Relaxed surfaces of SnMg2I6 (R3m)

Miller indices refer to the conventional cell with roughly a = 12.8 Å, c = 20.8 Å. A slab's termination, or an adsorbate's site, needn't be the most stable one. Unless it was free, the lattice is the bulk crystal's, which may come from another functional.

A (0001) slab (36 I, 12 Mg and 6 Sn atoms), relaxed in r2SCAN+rVV10 with the first 18 atoms held:
54
Lattice="12.8162 0 0 -6.4081 11.0991 0 0 0 25.1216" pbc="T T F"
I -2.158 6.153 10.842
I 2.158 6.153 10.842
I 0 9.892 10.842
I 4.398 2.539 10.855
I 8.419 2.539 10.855
I 6.408 6.021 10.855
I 0 2.687 11.028
I -4.081 9.755 11.028
I 4.081 9.755 11.028
I 0 7.399 14.094
I 0 0 14.43
I 4.298 0.157 14.413
I 8.518 0.157 14.413
I 2.285 3.644 14.413
I 10.531 3.644 14.413
I 4.395 7.299 14.413
I 8.421 7.299 14.413
I 6.408 3.7 14.518
I 0 0 7.116
I 6.408 3.7 7.506
I -2.116 3.855 7.479
I 2.116 3.855 7.479
I -4.128 7.339 7.479
I 4.128 7.339 7.479
I -2.012 11.005 7.479
I 2.012 11.005 7.479
I 0 7.399 7.591
Sn 2.121 1.224 9.166
Mg 6.408 1.23 9.154
Sn 10.695 1.224 9.166
Mg 4.27 4.934 9.154
Mg 8.547 4.934 9.154
Mg 0 4.979 9.231
Mg -2.096 8.609 9.231
Mg 2.096 8.609 9.231
Sn 6.408 8.65 9.166
Mg 2.142 1.237 16.087
Mg 10.674 1.237 16.087
Sn 0 4.947 16.107
Sn -2.124 8.626 16.107
Sn 2.124 8.626 16.107
Mg 6.408 8.625 16.087
Mg 6.408 1.283 16.168
Mg 4.315 4.908 16.168
Mg 8.501 4.908 16.168
I 0 2.323 17.785
I 4.26 2.459 17.78
I 8.556 2.459 17.78
I 6.408 6.18 17.78
I -4.396 9.938 17.785
I 4.396 9.938 17.785
I -2.331 6.054 17.967
I 2.331 6.054 17.967
I 0 10.09 17.967

A (11-20) slab (36 I, 12 Mg and 6 Sn atoms), relaxed in r2SCAN+rVV10 with the first 18 atoms held:
54
Lattice="10.1403 0 0 -6.058 15.1783 0 0 0 25.3828" pbc="T T F"
I 0.804 6.417 11.501
I 5.039 7.075 11.498
Mg 5.623 4.194 11.627
Mg 0.259 9.329 11.582
I -4.407 11.3 11.597
I -0.432 12.183 11.646
Sn -5.168 14.334 11.612
I 6.237 1.327 11.772
I 0.283 2.267 11.815
I -1.863 8.916 13.611
I 2.324 9.856 13.568
I 7.667 4.594 13.737
Mg 8.358 1.74 13.8
I 3.692 3.711 13.785
Sn 2.931 6.745 13.77
Mg -2.476 11.783 13.756
I 2.846 14.006 13.882
I -3.06 14.664 13.885
I 6.293 2.034 6.814
I 0.868 6.635 7.248
I -0.349 11.752 7.214
Sn -4.982 14.162 7.229
I 0.522 2.194 7.347
I 4.945 6.936 7.268
I -4.422 11.196 7.478
Mg 5.607 4.396 7.906
Mg 0.276 9.205 7.9
I 2.918 13.757 9.109
Sn 8.412 1.789 9.21
I -2.849 14.594 9.244
Mg 2.91 6.742 9.331
Mg -2.361 11.684 9.38
I 3.495 3.835 9.634
I -1.857 8.825 9.629
I 2.429 9.638 9.595
I 7.737 4.793 9.659
I 5.537 11.424 15.749
I -0.362 12.382 15.723
I 6.243 1.236 15.754
I 0.388 2.049 15.788
Mg 5.738 4.095 16.003
I 5.25 7.005 16.138
Mg -5.189 14.331 16.052
Sn 0.313 9.378 16.173
I 0.877 6.168 16.274
Mg 8.375 1.616 17.483
Mg -2.492 11.985 17.477
I 3.677 3.607 17.904
I 2.563 9.783 18.035
I 2.909 14.225 18.135
I -3.154 14.525 18.115
I 7.75 4.163 18.168
Sn 3.117 6.572 18.154
I -1.806 9.623 18.569

A (0001) slab (72 I, 24 Mg and 12 Sn atoms), relaxed in r2SCAN+rVV10 with the first 36 atoms held:
108
Lattice="12.8162 0 0 0 22.1983 0 0 0 28.187" pbc="T T F"
I 0 7.399 14.094
I 6.408 18.499 14.094
I 0 0 14.43
I 4.298 0.157 14.413
I 8.518 0.157 14.413
I 2.285 3.644 14.413
I 10.531 3.644 14.413
I 4.395 7.299 14.413
I 8.421 7.299 14.413
I 6.408 11.099 14.43
I 2.11 11.256 14.413
I 10.706 11.256 14.413
I 4.123 14.743 14.413
I 8.693 14.743 14.413
I 2.013 18.398 14.413
I 10.803 18.398 14.413
I 6.408 3.7 14.518
I 0 14.799 14.518
Mg 2.14 1.235 16.086
Mg 10.676 1.235 16.086
Sn 0 4.946 16.106
Sn 2.125 8.626 16.106
Mg 6.408 8.628 16.086
Sn 10.691 8.626 16.106
Mg 4.268 12.335 16.086
Mg 8.548 12.335 16.086
Sn 6.408 16.045 16.106
Mg 0 19.727 16.086
Sn 4.283 19.726 16.106
Sn 8.533 19.726 16.106
Mg 6.408 1.28 16.165
Mg 4.313 4.909 16.165
Mg 8.503 4.909 16.165
Mg 0 12.38 16.165
Mg 2.095 16.008 16.165
Mg 10.721 16.008 16.165
I 0 22.164 7.171
I 2.124 3.881 7.442
I 10.692 3.881 7.442
I 6.408 3.753 7.487
I 0 7.414 7.539
I 4.167 7.422 7.468
I 8.649 7.422 7.468
I 2.068 10.995 7.46
I 10.748 10.995 7.46
I 0 14.748 7.486
I 4.329 14.881 7.483
I 8.488 14.881 7.483
I 2.291 18.403 7.455
I 10.525 18.403 7.455
I 4.399 22.12 7.465
I 8.417 22.12 7.465
I 6.408 18.489 7.563
Mg 6.408 1.253 9.149
Mg 4.263 4.982 9.112
Mg 8.553 4.982 9.112
Mg 0 12.279 9.086
Mg 2.161 16.004 9.121
Mg 10.655 16.004 9.121
Sn 2.135 1.252 9.174
Sn 10.681 1.252 9.174
Mg 0 4.992 9.19
Mg 2.087 8.606 9.2
Mg 10.729 8.606 9.2
Sn 6.408 8.869 9.164
Sn 4.456 12.211 9.168
Sn 8.36 12.211 9.168
Mg 6.408 16.084 9.219
Sn 0 19.704 9.171
Mg 4.316 19.71 9.208
Mg 8.5 19.71 9.208
I 6.408 6.258 10.746
I 2.145 13.507 10.742
I 10.671 13.507 10.742
I 4.411 2.611 10.833
I 8.405 2.611 10.833
I 2.159 6.18 10.804
I 10.657 6.18 10.804
I 0 9.894 10.805
I 0 17.007 10.831
I 4.249 17.23 10.817
I 8.568 17.23 10.817
I 6.408 20.996 10.817
I 0 2.718 11
I 2.323 20.855 10.991
I 10.493 20.855 10.991
I 4.075 9.756 11.07
I 8.741 9.756 11.07
I 6.408 13.764 11.064
I 4.239 2.445 17.744
I 8.578 2.445 17.744
I 6.408 6.214 17.742
I 0 2.323 17.774
I 4.391 9.952 17.775
I 8.426 9.952 17.775
I 6.408 13.426 17.777
I 2.148 13.561 17.769
I 10.668 13.561 17.769
I 0 17.27 17.77
I 2.01 21.02 17.777
I 10.807 21.02 17.777
I 2.325 6.069 17.949
I 10.491 6.069 17.949
I 0 10.092 17.955
I 4.085 17.145 17.956
I 8.731 17.145 17.956
I 6.408 21.172 17.951
I 6.408 3.72 20.909

A (01-15) slab (54 I, 18 Mg and 9 Sn atoms), relaxed in r2SCAN+rVV10 with the first 30 atoms held:
81
Lattice="12.8162 0 0 6.4081 19.7553 0 0 0 27.068" pbc="T T F"
I 6.408 3.276 11.134
I 4.398 10.265 12.007
I 8.419 10.265 12.007
I 12.816 10.465 12.117
Sn 12.816 5 12.184
Mg 4.313 4.987 12.252
Mg 8.503 4.987 12.252
I 10.706 19.677 12.279
I 14.926 19.677 12.279
I 6.408 19.536 12.35
I 6.408 6.753 13.31
I 12.816 15.953 13.334
Mg 2.14 1.518 13.467
Mg 10.676 1.518 13.467
Mg 6.408 1.588 13.525
I 2.327 6.691 13.532
I 10.489 6.691 13.532
I 8.421 15.971 13.668
I 17.211 15.971 13.668
I 4.25 3.252 14.622
I 8.566 3.252 14.622
I 12.816 3.133 14.68
Mg 6.408 17.803 14.768
Sn 10.691 17.809 14.788
Sn 14.941 17.809 14.788
I 10.531 12.549 14.951
I 15.101 12.549 14.951
I 6.408 12.638 15.03
I 8.419 19.628 15.903
I 17.214 19.628 15.903
I 8.798 13.668 7.218
I 16.835 13.668 7.218
I 12.816 13.701 7.329
Sn 6.408 15.64 8.321
I 10.7 10.312 8.385
I 14.932 10.312 8.385
I 6.408 10.237 8.47
Mg 10.723 15.301 8.709
Mg 14.909 15.301 8.709
I 12.816 17.122 9.176
I 12.816 6.581 9.394
Mg 4.251 11.935 9.544
Mg 8.565 11.935 9.544
I 8.741 17.162 9.493
I 16.891 17.162 9.493
Mg 12.816 11.945 9.636
I 4.401 6.625 9.762
I 8.415 6.625 9.762
I 6.408 13.706 10.634
Mg 6.408 8.444 10.889
Sn 10.697 8.426 10.889
Sn 14.936 8.426 10.889
I 10.645 13.551 10.896
I 14.987 13.551 10.896
I 2.279 3.186 11.053
I 10.537 3.186 11.053
I 6.408 0.076 16.018
I 12.816 9.347 16.06
Mg 8.505 14.365 16.138
Sn 12.816 14.386 16.085
Mg 17.128 14.365 16.138
I 4.295 9.171 16.33
I 8.521 9.171 16.33
I 6.408 16.11 17.213
I 6.408 5.582 17.281
Mg 10.679 10.942 17.4
Mg 14.953 10.942 17.4
I 10.493 16.061 17.437
I 15.139 16.061 17.437
Mg 6.408 10.965 17.502
I 1.964 5.721 17.583
I 10.852 5.721 17.583
Mg 12.816 7.631 18.274
I 4.254 12.655 18.516
I 8.562 12.655 18.516
I 12.816 12.56 18.597
Sn 4.294 7.279 18.674
Sn 8.522 7.279 18.674
I 10.856 9.245 19.74
I 14.777 9.245 19.74
I 6.408 9.49 19.913

A (10-14) slab (54 I, 18 Mg and 9 Sn atoms), relaxed in r2SCAN+rVV10 with the first 45 atoms held:
81
Lattice="12.8162 0 0 0 16.3426 0 0 0 31.3794" pbc="T T F"
I 6.408 14.259 11.869
I 2.013 14.486 12.115
I 10.803 14.486 12.115
Sn 6.408 0.993 12.651
Mg 2.095 1.051 12.688
Mg 10.721 1.051 12.688
I 2.158 3.958 13.105
I 10.658 3.958 13.105
I 6.408 4.083 13.061
I 0 11.052 13.743
I 4.298 10.903 13.794
I 8.518 10.903 13.794
Mg 0 13.992 14.194
Sn 4.283 14.002 14.212
Sn 8.533 14.002 14.212
I 0 0.573 14.691
I 4.081 0.775 14.802
I 8.735 0.775 14.802
I 2.285 7.745 15.274
I 10.531 7.745 15.274
I 6.408 7.739 15.393
Mg 2.14 10.636 15.767
Mg 10.676 10.636 15.767
Mg 6.408 10.629 15.857
I 2.011 13.528 16.292
I 10.806 13.528 16.292
I 6.408 13.467 16.512
I 0 4.209 16.578
I 4.395 4.436 16.824
I 8.421 4.436 16.824
Sn 0 7.285 17.359
Mg 4.313 7.342 17.397
Mg 8.503 7.342 17.397
I 4.25 10.249 17.814
I 8.566 10.249 17.814
I 0 10.375 17.769
I 2.11 0.852 18.503
I 10.706 0.852 18.503
I 6.408 1.001 18.452
Mg 6.408 3.941 18.903
Sn 2.125 3.952 18.921
Sn 10.691 3.952 18.921
I 6.408 6.864 19.4
I 2.327 7.067 19.51
I 10.489 7.067 19.51
I 0 7.833 7.108
I 4.444 8.001 7.439
I 8.372 8.001 7.439
I 6.408 4.442 9.025
I 2.12 4.815 9.09
I 10.696 4.815 9.09
Mg 6.408 7.232 9.313
Sn 2.114 7.814 9.309
Sn 10.702 7.814 9.309
I 4.085 1.463 10.569
I 8.732 1.463 10.569
I 0 1.527 10.673
Mg 4.263 4.355 11.089
Mg 8.554 4.355 11.089
Mg 0 4.428 11.193
I 4.443 7.217 11.496
I 8.373 7.217 11.496
I 0 7.177 11.783
I 4.006 14.007 19.957
I 8.81 14.007 19.957
I 0 14.08 20.057
Mg 4.258 0.51 20.445
Mg 8.558 0.51 20.445
Mg 0 0.601 20.561
I 4.418 3.406 21.004
I 8.398 3.406 21.004
I 0 3.453 21.214
Sn 6.408 13.285 22.088
Mg 2.087 13.871 22.167
Mg 10.729 13.871 22.167
I 6.408 16.296 22.429
I 2.153 0.316 22.564
I 10.663 0.316 22.564
I 0 12.853 23.735
I 4.082 13.043 23.988
I 8.735 13.043 23.988
